Relaxed structures from a DFT study of the coincidence interface of CoAl(110) with Si-terminated 3C-SiC(111)

They can include metastable forms and reference structures, such as a clean host or a free molecule. Learned potentials proposed many of the starting structures, and made any amorphous part.

A slab (Al31C44Co31Si44), relaxed in r2SCAN with the first 22 atoms held:
150
Lattice="0 7.9847 0 -11.2921 0 0 0 0 28.7957" pbc="T T F"
Si 0 0 22.167
Si -3.08 0.726 22.167
Si -6.159 1.452 22.167
Si -9.239 2.178 22.167
Si -1.027 2.904 22.167
Si -4.106 3.629 22.167
Si -7.186 4.355 22.167
Si -10.266 5.081 22.167
Si -2.053 5.807 22.167
Si -5.133 6.533 22.167
Si -8.212 7.259 22.167
C -4.791 0.242 22.796
C -7.87 0.968 22.796
C -10.95 1.694 22.796
C -2.737 2.42 22.796
C -5.817 3.146 22.796
C -8.897 3.871 22.796
C -0.684 4.597 22.796
C -3.764 5.323 22.796
C -6.844 6.049 22.796
C -9.923 6.775 22.796
C -1.711 7.501 22.796
Al -8.995 1.025 6.307
Al -6.201 1.024 6.31
Al -3.38 1.025 6.294
Al -0.538 1.023 6.291
Al -8.997 5.018 6.274
Al -6.197 5.018 6.265
Al -3.38 5.017 6.26
Al -0.539 5.019 6.264
Co -10.409 3.019 6.427
Co -7.598 3.022 6.445
Co -4.794 3.013 6.424
Co -1.96 3.021 6.418
Co -10.404 7.015 6.438
Co -4.792 7.018 6.429
Co -1.965 7.015 6.42
Co -7.599 7.017 6.452
Al -9 3.011 8.346
Al -3.387 3.018 8.327
Al -0.54 3.015 8.32
Co -4.795 5.01 8.344
Co -1.967 5.016 8.345
Al -3.385 7.016 8.335
Al -0.548 7.02 8.319
Co -10.408 1.02 8.394
Co -4.796 1.027 8.416
Co -1.97 1.03 8.377
Al -6.19 3.016 8.352
Co -10.409 5.014 8.351
Co -7.586 5.01 8.379
Al -8.987 7.02 8.368
Al -6.192 7.015 8.357
Co -7.587 1.028 8.45
Co -10.398 2.997 10.308
Co -4.819 3.021 10.33
Co -1.973 3.022 10.291
Al -8.979 5.016 10.34
Al -3.396 5.022 10.334
Al -0.555 5.021 10.297
Co -10.429 7.012 10.299
Co -4.783 6.997 10.309
Co -1.967 7.04 10.298
Al -3.409 1.026 10.416
Al -0.538 1.027 10.359
Co -7.58 2.994 10.363
Al -6.159 5.042 10.417
Co -7.565 7.005 10.375
Al -8.993 1.003 10.466
Al -6.167 0.965 10.534
Al -3.355 3.019 12.241
Al -0.547 3.091 12.223
Co -10.419 5.004 12.227
Al -9.029 3.101 12.32
Co -1.97 5.059 12.274
Al -9.07 6.964 12.275
Al -3.398 7.034 12.273
Al -0.563 6.959 12.273
Co -1.941 1.063 12.38
Al -6.209 2.998 12.361
Co -7.545 5.019 12.369
Co -4.732 5.008 12.426
Co -10.496 1.003 12.459
Co -7.802 1.019 12.92
Si -2.944 0.576 14.481
Si -6.101 1.28 14.535
Si -7.196 4.215 14.543
Si -10.251 4.903 14.484
Si -1.987 5.575 14.533
Si -5.037 6.252 14.481
Si -9.246 1.966 14.623
Si -4.093 3.54 14.628
Si -8.127 7.031 14.621
Si -11.185 7.842 14.605
Si -1.015 2.669 14.668
C -4.723 0.067 15.054
C -7.825 0.803 15.156
C -2.744 2.283 15.248
C -5.807 3.006 15.198
C -8.886 3.706 15.209
C -0.634 4.409 15.241
C -6.763 5.896 15.221
C -9.861 6.609 15.227
C -1.632 7.324 15.195
C -10.925 1.54 15.317
C -3.687 5.194 15.302
Si -4.742 0.102 17.031
Si -7.83 0.834 17.106
Si -2.718 2.292 17.133
Si -5.792 3.013 17.104
Si -8.874 3.73 17.104
Si -0.644 4.45 17.125
Si -3.714 5.194 17.146
Si -6.792 5.908 17.111
Si -9.877 6.628 17.112
Si -1.661 7.357 17.091
Si -10.913 1.557 17.178
C -9.536 0.368 17.737
C -1.349 1.097 17.742
C -4.436 1.818 17.709
C -7.504 2.55 17.717
C -5.442 4.726 17.74
C -8.513 5.449 17.726
C -0.304 6.178 17.733
C -3.389 6.926 17.718
C -6.461 7.641 17.691
C -10.574 3.279 17.766
C -2.361 4.003 17.762
Si -9.544 0.392 19.64
Si -1.347 1.122 19.64
Si -4.43 1.845 19.622
Si -7.502 2.572 19.63
Si -2.368 4.026 19.647
Si -5.45 4.749 19.635
Si -8.523 5.474 19.629
Si -0.314 6.204 19.632
Si -3.397 6.941 19.622
Si -6.468 7.659 19.616
Si -10.577 3.303 19.651
C -3.066 0.673 20.237
C -6.143 1.393 20.23
C -9.215 2.117 20.24
C -1.005 2.844 20.246
C -4.09 3.567 20.235
C -7.166 4.293 20.235
C -10.242 5.027 20.241
C -2.036 5.756 20.234
C -5.113 6.477 20.225
C -8.182 7.197 20.228
C -11.268 7.927 20.232

A slab (Al32C44Co32Si44), relaxed in r2SCAN with the first 22 atoms held:
152
Lattice="0 7.9847 0 -11.2921 0 0 0 0 28.7957" pbc="T T F"
Si 0 0 22.167
Si -3.08 0.726 22.167
Si -6.159 1.452 22.167
Si -9.239 2.178 22.167
Si -1.027 2.904 22.167
Si -4.106 3.629 22.167
Si -7.186 4.355 22.167
Si -10.266 5.081 22.167
Si -2.053 5.807 22.167
Si -5.133 6.533 22.167
Si -8.212 7.259 22.167
C -4.791 0.242 22.796
C -7.87 0.968 22.796
C -10.95 1.694 22.796
C -2.737 2.42 22.796
C -5.817 3.146 22.796
C -8.897 3.871 22.796
C -0.684 4.597 22.796
C -3.764 5.323 22.796
C -6.844 6.049 22.796
C -9.923 6.775 22.796
C -1.711 7.501 22.796
Al -10.078 3.375 6.2
Al -7.261 3.374 6.204
Al -4.446 3.376 6.201
Al -1.616 3.377 6.194
Al -10.08 7.367 6.187
Al -7.256 7.367 6.189
Al -4.442 7.368 6.189
Al -1.619 7.368 6.187
Co -0.201 1.38 6.345
Co -3.033 5.371 6.349
Co -0.201 5.372 6.346
Co -8.666 1.378 6.355
Co -5.852 1.379 6.362
Co -3.033 1.38 6.351
Co -8.666 5.37 6.354
Co -5.852 5.37 6.36
Al -1.615 1.382 8.249
Al -10.082 1.381 8.253
Al -7.26 1.38 8.268
Al -4.441 1.382 8.264
Co -8.667 3.369 8.319
Co -5.857 3.374 8.322
Co -3.032 3.38 8.297
Co -0.203 3.377 8.298
Al -10.08 5.364 8.254
Al -7.259 5.365 8.265
Al -4.442 5.373 8.26
Al -1.618 5.373 8.25
Co -8.665 7.362 8.287
Co -5.847 7.369 8.302
Co -3.033 7.372 8.293
Co -0.202 7.365 8.283
Co -3.023 1.392 10.241
Co -0.199 1.384 10.232
Co -3.041 5.392 10.245
Co -0.204 5.365 10.239
Co -8.671 1.367 10.254
Co -5.852 1.379 10.279
Al -10.073 3.364 10.316
Al -7.27 3.362 10.349
Al -4.464 3.381 10.288
Al -1.621 3.38 10.284
Co -8.658 5.346 10.25
Co -5.853 5.372 10.274
Al -10.08 7.362 10.259
Al -7.238 7.364 10.28
Al -4.427 7.378 10.308
Al -1.623 7.376 10.276
Al -10.103 1.314 12.249
Al -4.402 1.38 12.224
Al -1.596 1.389 12.225
Co -3.145 3.395 12.248
Al -10.09 5.413 12.191
Al -4.425 5.385 12.245
Al -1.624 5.365 12.185
Co -8.615 7.326 12.211
Co -0.192 7.378 12.239
Al -7.3 1.321 12.261
Co -0.236 3.364 12.308
Al -7.267 5.408 12.256
Co -5.914 3.37 12.427
Co -5.781 7.381 12.355
Co -2.984 7.421 12.367
Co -8.699 3.31 12.467
Si -0.939 2.747 14.508
Si -3.994 3.446 14.45
Si -5.151 6.418 14.55
Si -8.22 7.087 14.464
Si -11.255 7.753 14.507
Si -3.005 0.456 14.576
Si -6.073 1.204 14.626
Si -9.139 2.022 14.601
Si -7.129 4.121 14.562
Si -2.046 5.697 14.644
Si -10.239 4.84 14.655
C -7.815 0.799 15.213
C -10.881 1.517 15.172
C -2.662 2.225 15.159
C -5.734 2.962 15.162
C -0.683 4.453 15.242
C -3.768 5.18 15.185
C -6.843 5.88 15.177
C -9.892 6.588 15.219
C -4.722 0.083 15.285
C -8.842 3.71 15.275
C -1.644 7.357 15.311
Si -7.824 0.821 17.11
Si -10.901 1.546 17.083
Si -2.687 2.271 17.077
Si -5.763 3.003 17.094
Si -0.662 4.463 17.131
Si -3.747 5.189 17.094
Si -6.825 5.903 17.088
Si -9.887 6.623 17.11
Si -4.742 0.098 17.15
Si -8.85 3.73 17.153
Si -1.661 7.366 17.159
C -9.544 0.366 17.722
C -1.325 1.109 17.738
C -4.406 1.829 17.728
C -7.48 2.543 17.731
C -10.579 3.27 17.727
C -2.382 3.999 17.717
C -5.456 4.727 17.715
C -8.524 5.453 17.749
C -6.47 7.62 17.731
C -0.306 6.175 17.761
C -3.388 6.896 17.754
Si -9.553 0.393 19.627
Si -1.337 1.128 19.633
Si -4.416 1.851 19.63
Si -7.492 2.569 19.633
Si -10.582 3.296 19.632
Si -2.376 4.024 19.625
Si -5.452 4.749 19.625
Si -8.525 5.476 19.641
Si -0.311 6.199 19.646
Si -3.394 6.922 19.643
Si -6.476 7.648 19.632
C -3.056 0.666 20.234
C -6.133 1.387 20.233
C -9.215 2.116 20.229
C -1.009 2.849 20.236
C -4.09 3.573 20.235
C -7.164 4.293 20.237
C -10.242 5.016 20.242
C -2.032 5.742 20.241
C -5.115 6.469 20.237
C -8.193 7.2 20.24
C -11.269 7.927 20.238

A slab (Al39C44Co39Si44), relaxed in r2SCAN with the first 22 atoms held:
166
Lattice="0 7.9847 0 -11.2921 0 0 0 0 28.7957" pbc="T T F"
Si 0 0 22.167
Si -3.08 0.726 22.167
Si -6.159 1.452 22.167
Si -9.239 2.178 22.167
Si -1.027 2.904 22.167
Si -4.106 3.629 22.167
Si -7.186 4.355 22.167
Si -10.266 5.081 22.167
Si -2.053 5.807 22.167
Si -5.133 6.533 22.167
Si -8.212 7.259 22.167
C -9.581 0.484 22.796
C -1.369 1.21 22.796
C -4.448 1.936 22.796
C -7.528 2.662 22.796
C -10.608 3.387 22.796
C -2.395 4.113 22.796
C -5.475 4.839 22.796
C -8.555 5.565 22.796
C -0.342 6.291 22.796
C -3.422 7.017 22.796
C -6.502 7.743 22.796
Al -10.198 2.91 4.247
Al -1.736 2.912 4.245
Al -10.197 6.899 4.244
Al -7.379 6.897 4.248
Al -4.563 6.9 4.249
Al -1.737 6.898 4.245
Al -7.379 2.912 4.254
Al -4.564 2.91 4.252
Co -8.785 0.911 4.418
Co -5.974 0.911 4.421
Co -3.15 0.913 4.412
Co -0.322 0.914 4.409
Co -8.789 4.904 4.433
Co -5.97 4.904 4.438
Co -3.152 4.905 4.429
Co -0.32 4.908 4.424
Al -10.199 0.911 6.314
Al -7.382 0.914 6.329
Al -4.562 0.915 6.321
Al -1.733 0.912 6.312
Co -0.32 2.911 6.346
Al -10.202 4.901 6.341
Al -7.38 4.904 6.348
Al -4.559 4.906 6.348
Al -1.735 4.903 6.333
Co -0.319 6.896 6.344
Co -8.789 2.911 6.363
Co -5.973 2.912 6.369
Co -3.15 2.91 6.351
Co -8.789 6.895 6.355
Co -5.973 6.902 6.36
Co -3.148 6.902 6.35
Co -8.792 0.91 8.33
Co -5.975 0.92 8.338
Co -3.149 0.912 8.313
Co -0.311 0.91 8.303
Al -10.2 2.9 8.327
Al -7.393 2.913 8.349
Al -4.56 2.923 8.331
Al -1.735 2.91 8.309
Al -10.204 6.895 8.314
Al -7.385 6.902 8.334
Al -4.559 6.897 8.321
Al -1.724 6.89 8.312
Co -8.789 4.901 8.373
Co -5.98 4.913 8.374
Co -3.138 4.91 8.358
Co -0.324 4.892 8.357
Al -10.198 0.876 10.345
Al -4.55 0.926 10.311
Al -1.707 0.901 10.275
Co -5.987 2.943 10.327
Co -3.133 2.914 10.296
Co -0.333 2.861 10.295
Co -8.807 6.9 10.318
Co -5.969 6.914 10.317
Co -3.129 6.887 10.283
Co -0.307 6.866 10.29
Al -7.403 0.924 10.35
Co -8.826 2.895 10.375
Al -10.205 4.879 10.357
Al -7.407 4.911 10.443
Al -4.551 4.911 10.388
Al -1.691 4.855 10.449
Co -3.044 0.982 12.213
Co -0.337 0.785 12.312
Co -5.964 0.966 12.283
Al -10.407 2.83 12.301
Al -7.349 2.927 12.348
Al -4.499 2.86 12.288
Co -1.663 2.896 12.305
Al -10.228 6.776 12.304
Al -7.368 6.909 12.263
Al -1.767 6.883 12.253
Al -4.491 6.982 12.261
Co -8.796 0.907 12.427
Co -3.16 4.848 12.424
Co -5.958 4.968 12.503
Si -3.111 0.916 14.493
Si -6.155 1.591 14.517
Si -1.122 3.053 14.5
Si -7.171 4.585 14.541
Si -10.307 5.332 14.489
Si -0.093 0.224 14.554
Si -9.236 2.272 14.573
Si -4.134 3.902 14.617
Si -2.172 5.951 14.592
Si -8.294 7.519 14.628
Si -5.238 6.702 14.672
C -10.637 3.548 15.063
C -4.473 2.124 15.181
C -7.535 2.822 15.157
C -8.581 5.742 15.176
C -0.418 6.46 15.183
C -3.494 7.189 15.222
C -9.67 0.635 15.294
C -1.43 1.373 15.255
C -2.42 4.255 15.275
C -5.51 5.001 15.32
C -6.564 7.91 15.271
Si -10.641 3.525 17.048
Si -1.417 1.353 17.119
Si -4.481 2.087 17.095
Si -7.555 2.804 17.085
Si -2.428 4.246 17.142
Si -8.589 5.711 17.087
Si -0.392 6.433 17.086
Si -3.47 7.164 17.117
Si -6.548 7.89 17.148
Si -9.636 0.626 17.152
Si -5.515 4.98 17.178
C -4.825 0.367 17.736
C -7.909 1.093 17.74
C -10.989 1.823 17.73
C -5.851 3.25 17.742
C -8.927 3.982 17.687
C -0.701 4.706 17.71
C -9.961 6.879 17.727
C -1.746 7.612 17.733
C -2.775 2.53 17.753
C -3.79 5.44 17.758
C -6.885 6.165 17.757
Si -4.818 0.336 19.636
Si -7.901 1.065 19.638
Si -10.981 1.793 19.631
Si -2.769 2.507 19.642
Si -5.849 3.23 19.639
Si -8.926 3.96 19.611
Si -0.701 4.683 19.622
Si -3.788 5.415 19.647
Si -6.879 6.141 19.646
Si -9.955 6.86 19.628
Si -1.738 7.588 19.631
C -0.02 0.064 20.229
C -3.1 0.783 20.241
C -6.182 1.51 20.243
C -9.263 2.244 20.233
C -1.05 2.967 20.237
C -4.131 3.69 20.242
C -7.212 4.413 20.233
C -10.281 5.138 20.23
C -2.064 5.864 20.235
C -5.155 6.596 20.24
C -8.24 7.324 20.237

A slab (Al40C44Co40Si44), relaxed in r2SCAN with the first 22 atoms held:
168
Lattice="0 7.9847 0 -11.2921 0 0 0 0 28.7957" pbc="T T F"
Si 0 0 22.167
Si -3.08 0.726 22.167
Si -6.159 1.452 22.167
Si -9.239 2.178 22.167
Si -1.027 2.904 22.167
Si -4.106 3.629 22.167
Si -7.186 4.355 22.167
Si -10.266 5.081 22.167
Si -2.053 5.807 22.167
Si -5.133 6.533 22.167
Si -8.212 7.259 22.167
C -9.581 0.484 22.796
C -1.369 1.21 22.796
C -4.448 1.936 22.796
C -7.528 2.662 22.796
C -10.608 3.387 22.796
C -2.395 4.113 22.796
C -5.475 4.839 22.796
C -8.555 5.565 22.796
C -0.342 6.291 22.796
C -3.422 7.017 22.796
C -6.502 7.743 22.796
Al -10.361 3.127 4.167
Al -7.54 3.127 4.172
Al -4.723 3.127 4.168
Al -1.896 3.128 4.166
Al -10.36 7.12 4.165
Al -7.541 7.12 4.165
Al -4.723 7.121 4.163
Al -1.897 7.12 4.164
Co -8.95 1.131 4.346
Co -6.132 1.13 4.346
Co -3.31 1.133 4.34
Co -0.482 1.132 4.342
Co -8.95 5.123 4.344
Co -6.132 5.123 4.342
Co -3.312 5.125 4.338
Co -0.482 5.126 4.337
Al -10.361 1.131 6.248
Al -4.719 1.134 6.249
Al -1.895 1.131 6.243
Al -10.361 5.121 6.245
Al -7.534 5.123 6.25
Al -4.727 5.124 6.247
Al -1.9 5.122 6.238
Al -7.542 1.134 6.253
Co -8.949 3.128 6.285
Co -6.13 3.128 6.287
Co -3.312 3.128 6.275
Co -0.482 3.128 6.273
Co -8.949 7.119 6.279
Co -6.132 7.123 6.276
Co -3.311 7.121 6.271
Co -0.482 7.116 6.273
Al -1.897 3.12 8.236
Co -3.324 5.126 8.243
Co -0.487 5.115 8.247
Al -10.368 7.118 8.243
Al -7.535 7.121 8.249
Al -4.725 7.12 8.241
Al -1.893 7.118 8.237
Co -8.95 1.128 8.273
Co -6.131 1.14 8.265
Co -3.305 1.13 8.258
Co -0.478 1.126 8.255
Al -10.362 3.116 8.251
Al -7.541 3.132 8.263
Al -4.716 3.136 8.262
Co -8.935 5.123 8.253
Co -6.134 5.13 8.284
Al -10.34 5.105 10.171
Al -1.961 5.096 10.189
Co -8.946 7.113 10.237
Co -6.126 7.132 10.242
Co -3.312 7.113 10.213
Al -10.36 1.109 10.275
Al -7.544 1.145 10.28
Al -1.866 1.134 10.252
Al -4.709 1.15 10.252
Co -8.954 3.122 10.273
Co -3.281 3.126 10.256
Co -0.494 3.115 10.253
Co -6.135 3.164 10.255
Al -7.547 5.126 10.342
Al -4.718 5.129 10.323
Co -0.498 7.057 10.262
Co -6.112 1.198 12.208
Co -3.234 1.179 12.199
Al -4.658 3.113 12.229
Al -7.525 7.118 12.215
Al -10.301 7.186 12.195
Al -4.699 7.188 12.209
Al -2.007 7.206 12.205
Co -0.458 1.003 12.324
Al -10.381 2.962 12.259
Co -1.756 3.045 12.317
Al -7.518 3.152 12.294
Al -0.571 5.016 12.318
Co -9.291 5.096 12.281
Co -3.19 5.081 12.347
Co -8.883 1.132 12.373
Co -6.157 5.171 12.428
Si -0.09 0.236 14.549
Si -3.139 0.941 14.479
Si -6.177 1.614 14.477
Si -1.115 3.057 14.52
Si -7.183 4.6 14.547
Si -10.22 5.238 14.509
Si -9.249 2.287 14.563
Si -4.127 3.897 14.629
Si -2.177 5.957 14.573
Si -5.252 6.684 14.638
Si -8.293 7.519 14.653
C -10.642 3.519 15.144
C -0.384 6.437 15.113
C -1.442 1.367 15.244
C -4.491 2.131 15.18
C -7.547 2.835 15.157
C -8.563 5.756 15.225
C -3.499 7.198 15.194
C -9.672 0.637 15.288
C -2.421 4.265 15.28
C -5.506 4.995 15.319
C -6.559 7.921 15.25
Si -1.419 1.35 17.116
Si -4.49 2.09 17.091
Si -7.56 2.808 17.08
Si -10.646 3.514 17.074
Si -2.429 4.25 17.146
Si -8.589 5.711 17.12
Si -0.38 6.422 17.064
Si -3.472 7.164 17.1
Si -6.548 7.892 17.133
Si -9.64 0.626 17.152
Si -5.515 4.98 17.175
C -4.825 0.366 17.727
C -7.911 1.093 17.733
C -10.994 1.813 17.742
C -2.777 2.53 17.747
C -5.855 3.251 17.744
C -8.93 3.98 17.706
C -0.702 4.707 17.715
C -9.966 6.879 17.73
C -1.742 7.602 17.71
C -3.791 5.444 17.755
C -6.88 6.169 17.761
Si -4.818 0.335 19.631
Si -7.901 1.064 19.634
Si -10.984 1.788 19.636
Si -2.77 2.506 19.638
Si -5.85 3.229 19.638
Si -8.926 3.958 19.62
Si -0.703 4.686 19.624
Si -3.789 5.416 19.645
Si -6.877 6.142 19.648
Si -9.959 6.86 19.632
Si -1.737 7.583 19.621
C -0.024 0.061 20.232
C -3.098 0.78 20.234
C -6.182 1.509 20.241
C -9.264 2.24 20.236
C -1.051 2.967 20.237
C -4.131 3.69 20.24
C -7.211 4.414 20.236
C -10.283 5.137 20.235
C -2.066 5.864 20.235
C -5.154 6.597 20.241
C -8.242 7.324 20.236

A slab (Al33C44Co33Si44), relaxed in r2SCAN with the first 22 atoms held:
154
Lattice="0 7.9847 0 -11.2921 0 0 0 0 28.7957" pbc="T T F"
Si 0 0 22.167
Si -3.08 0.726 22.167
Si -6.159 1.452 22.167
Si -9.239 2.178 22.167
Si -1.027 2.904 22.167
Si -4.106 3.629 22.167
Si -7.186 4.355 22.167
Si -10.266 5.081 22.167
Si -2.053 5.807 22.167
Si -5.133 6.533 22.167
Si -8.212 7.259 22.167
C -9.581 0.484 22.796
C -1.369 1.21 22.796
C -4.448 1.936 22.796
C -7.528 2.662 22.796
C -10.608 3.387 22.796
C -2.395 4.113 22.796
C -5.475 4.839 22.796
C -8.555 5.565 22.796
C -0.342 6.291 22.796
C -3.422 7.017 22.796
C -6.502 7.743 22.796
Al -9.411 0.952 5.947
Al -6.587 0.953 5.937
Al -3.756 0.954 5.906
Al -0.939 0.956 5.941
Al -9.408 4.951 5.971
Al -6.584 4.951 5.963
Al -3.762 4.954 5.959
Al -0.936 4.952 5.972
Co -8.002 2.948 6.119
Co -10.817 2.952 6.125
Co -5.169 2.954 6.102
Co -2.35 2.957 6.108
Co -10.815 6.941 6.136
Co -7.999 6.948 6.139
Co -5.174 6.943 6.124
Co -2.349 6.946 6.12
Co -10.83 0.953 8.042
Co -5.142 0.953 8.009
Co -2.375 0.964 8.029
Al -9.409 2.956 8.035
Al -6.569 2.958 8.001
Al -3.764 2.966 8.007
Al -0.947 2.962 8.02
Al -6.583 6.935 8.038
Al -3.757 6.938 8.027
Al -0.948 6.944 8.034
Co -7.995 0.952 8.055
Co -7.99 4.946 8.073
Co -10.818 4.953 8.087
Co -5.164 4.955 8.087
Co -2.357 4.955 8.082
Al -9.402 6.938 8.058
Al -6.504 0.954 9.92
Al -9.45 0.938 10.013
Al -1.022 0.962 9.976
Co -10.852 2.943 10.026
Co -7.937 2.918 10.013
Co -5.147 2.96 10.022
Co -2.395 2.981 10.015
Co -2.379 6.957 10.04
Al -3.784 0.956 10.06
Al -6.563 4.941 10.061
Al -9.39 4.954 10.067
Al -3.759 4.963 10.115
Al -0.955 4.97 10.073
Co -5.147 6.939 10.051
Co -10.847 6.966 10.051
Co -7.965 6.96 10.114
Co -11.077 1.012 11.942
Al -9.261 2.899 11.881
Al -1.11 2.958 11.986
Al -6.452 3.068 12.02
Co -10.824 4.973 12.032
Al -7.726 0.823 12.116
Co -5.376 0.946 12.094
Co -2.475 0.96 12.076
Al -3.768 2.883 12.057
Co -7.871 4.885 12.144
Al -6.412 6.711 12.055
Al -9.467 6.851 12.068
Al -3.746 7.001 12.112
Al -0.972 6.962 12.061
Co -2.339 5.039 12.177
Co -4.954 4.904 12.31
Co -9.527 0.808 13.403
Co -10.723 3.25 13.465
Si -3.093 0.922 14.384
Si -7.279 4.577 14.438
Si -6.131 1.587 14.463
Si -4.207 3.883 14.527
Si -10.358 5.301 14.501
Si -2.126 5.948 14.459
Si -5.18 6.678 14.546
Si -0.1 0.256 14.602
Si -8.28 7.461 14.679
Si -1.147 3.083 14.761
Si -9.216 2.407 14.861
C -4.458 2.109 15.125
C -0.423 6.476 15.144
C -3.46 7.179 15.109
C -7.477 2.841 15.194
C -2.487 4.286 15.23
C -5.571 5.005 15.212
C -8.639 5.727 15.193
C -6.531 7.883 15.18
C -1.457 1.361 15.269
C -9.642 0.656 15.359
C -10.668 3.601 15.357
Si -3.462 7.159 17.046
Si -1.427 1.343 17.144
Si -4.471 2.081 17.054
Si -7.52 2.805 17.107
Si -2.456 4.266 17.13
Si -5.532 4.98 17.102
Si -8.609 5.698 17.102
Si -0.398 6.435 17.081
Si -6.534 7.876 17.098
Si -9.622 0.624 17.194
Si -10.655 3.53 17.193
C -4.815 0.359 17.685
C -7.884 1.084 17.736
C -2.777 2.538 17.735
C -5.823 3.256 17.727
C -8.913 3.976 17.738
C -0.732 4.724 17.744
C -3.813 5.452 17.713
C -6.889 6.161 17.721
C -9.972 6.875 17.738
C -1.757 7.601 17.72
C -10.997 1.801 17.777
Si -4.813 0.333 19.608
Si -7.886 1.056 19.639
Si -2.773 2.512 19.635
Si -5.834 3.232 19.629
Si -8.914 3.956 19.64
Si -0.722 4.694 19.644
Si -3.8 5.421 19.623
Si -6.876 6.138 19.626
Si -9.96 6.854 19.639
Si -1.748 7.584 19.626
Si -10.986 1.78 19.662
C -0.03 0.052 20.24
C -3.103 0.785 20.228
C -6.169 1.51 20.232
C -9.256 2.233 20.24
C -1.055 2.968 20.242
C -4.126 3.697 20.235
C -7.198 4.413 20.234
C -10.287 5.132 20.238
C -2.085 5.869 20.238
C -5.158 6.599 20.224
C -8.238 7.317 20.232

A slab (Al32C44Co32Si44), relaxed in r2SCAN with the first 22 atoms held:
152
Lattice="0 7.9847 0 -11.2921 0 0 0 0 28.7957" pbc="T T F"
Si 0 0 22.167
Si -3.08 0.726 22.167
Si -6.159 1.452 22.167
Si -9.239 2.178 22.167
Si -1.027 2.904 22.167
Si -4.106 3.629 22.167
Si -7.186 4.355 22.167
Si -10.266 5.081 22.167
Si -2.053 5.807 22.167
Si -5.133 6.533 22.167
Si -8.212 7.259 22.167
C -4.791 0.242 22.796
C -7.87 0.968 22.796
C -10.95 1.694 22.796
C -2.737 2.42 22.796
C -5.817 3.146 22.796
C -8.897 3.871 22.796
C -0.684 4.597 22.796
C -3.764 5.323 22.796
C -6.844 6.049 22.796
C -9.923 6.775 22.796
C -1.711 7.501 22.796
Al -9.576 1.936 6.201
Al -6.746 1.937 6.194
Al -3.917 1.935 6.2
Al -1.1 1.934 6.204
Al -9.573 5.928 6.189
Al -6.749 5.929 6.187
Al -3.918 5.927 6.187
Al -1.094 5.927 6.19
Co -8.163 3.931 6.349
Co -5.331 3.933 6.346
Co -5.332 7.926 6.345
Co -10.983 3.93 6.36
Co -2.504 3.93 6.354
Co -10.982 7.924 6.362
Co -8.164 7.925 6.351
Co -2.505 7.923 6.355
Al -6.745 7.927 8.249
Co -10.988 1.935 8.321
Co -8.162 1.941 8.297
Co -5.333 1.937 8.298
Co -2.505 1.929 8.32
Al -9.573 3.934 8.26
Al -6.749 3.934 8.25
Al -3.918 3.924 8.255
Al -1.097 3.925 8.265
Co -10.978 5.929 8.302
Co -8.163 5.932 8.293
Co -5.332 5.925 8.283
Co -2.504 5.923 8.287
Al -9.571 7.927 8.263
Al -3.92 7.926 8.253
Al -1.098 7.925 8.268
Co -5.334 3.925 10.239
Co -8.172 3.952 10.245
Co -8.153 7.937 10.241
Co -5.329 7.929 10.233
Al -9.595 1.942 10.287
Al -6.752 1.94 10.285
Al -3.912 1.924 10.317
Al -1.109 1.922 10.348
Co -10.984 3.933 10.274
Co -2.496 3.907 10.25
Al -9.558 5.938 10.308
Al -6.753 5.936 10.276
Al -3.918 5.923 10.259
Al -1.076 5.924 10.28
Co -10.983 7.925 10.279
Co -2.51 7.912 10.255
Co -8.276 1.955 12.248
Al -9.556 3.945 12.244
Al -6.755 3.925 12.185
Al -3.928 3.974 12.192
Co -5.323 5.937 12.238
Co -2.454 5.886 12.212
Al -9.532 7.926 12.224
Al -6.727 7.933 12.226
Al -3.942 7.858 12.25
Co -5.365 1.924 12.311
Al -1.105 3.969 12.257
Al -1.138 7.867 12.26
Co -11.044 1.933 12.421
Co -10.911 5.944 12.357
Co -8.114 5.98 12.367
Co -2.538 1.87 12.47
Si -9.125 1.996 14.449
Si -6.071 1.297 14.509
Si -2.06 5.637 14.465
Si -5.095 6.304 14.507
Si -2.978 0.571 14.602
Si -0.968 2.671 14.56
Si -7.178 4.246 14.645
Si -10.282 4.968 14.551
Si -8.136 6.991 14.575
Si -11.205 7.735 14.626
Si -4.08 3.388 14.654
C -4.72 0.067 15.172
C -7.794 0.775 15.159
C -10.865 1.511 15.161
C -5.814 3.003 15.242
C -8.899 3.729 15.186
C -0.683 4.43 15.177
C -3.732 5.137 15.218
C -1.654 7.333 15.214
C -2.682 2.26 15.275
C -6.776 5.906 15.31
C -9.854 6.616 15.286
Si -4.741 0.095 17.083
Si -7.819 0.82 17.076
Si -10.895 1.552 17.093
Si -5.794 3.012 17.132
Si -8.879 3.738 17.094
Si -0.665 4.452 17.087
Si -3.727 5.172 17.109
Si -1.664 7.355 17.11
Si -2.689 2.279 17.153
Si -6.793 5.915 17.158
Si -9.874 6.632 17.15
C -9.538 0.378 17.728
C -1.32 1.092 17.73
C -4.419 1.819 17.727
C -7.514 2.547 17.717
C -10.588 3.276 17.714
C -2.364 4.002 17.748
C -0.31 6.168 17.731
C -3.384 6.9 17.721
C -6.457 7.643 17.737
C -5.438 4.724 17.761
C -8.52 5.445 17.754
Si -9.548 0.399 19.63
Si -1.332 1.117 19.633
Si -4.422 1.844 19.632
Si -7.508 2.572 19.625
Si -10.584 3.297 19.624
Si -2.365 4.024 19.64
Si -5.443 4.747 19.646
Si -8.527 5.471 19.643
Si -0.316 6.196 19.632
Si -3.393 6.926 19.626
Si -6.469 7.661 19.632
C -3.055 0.664 20.229
C -6.141 1.397 20.236
C -9.222 2.121 20.234
C -1.004 2.841 20.237
C -4.082 3.564 20.242
C -7.164 4.29 20.241
C -10.247 5.017 20.237
C -2.033 5.748 20.239
C -5.11 6.475 20.238
C -8.189 7.199 20.234
C -11.266 7.92 20.233
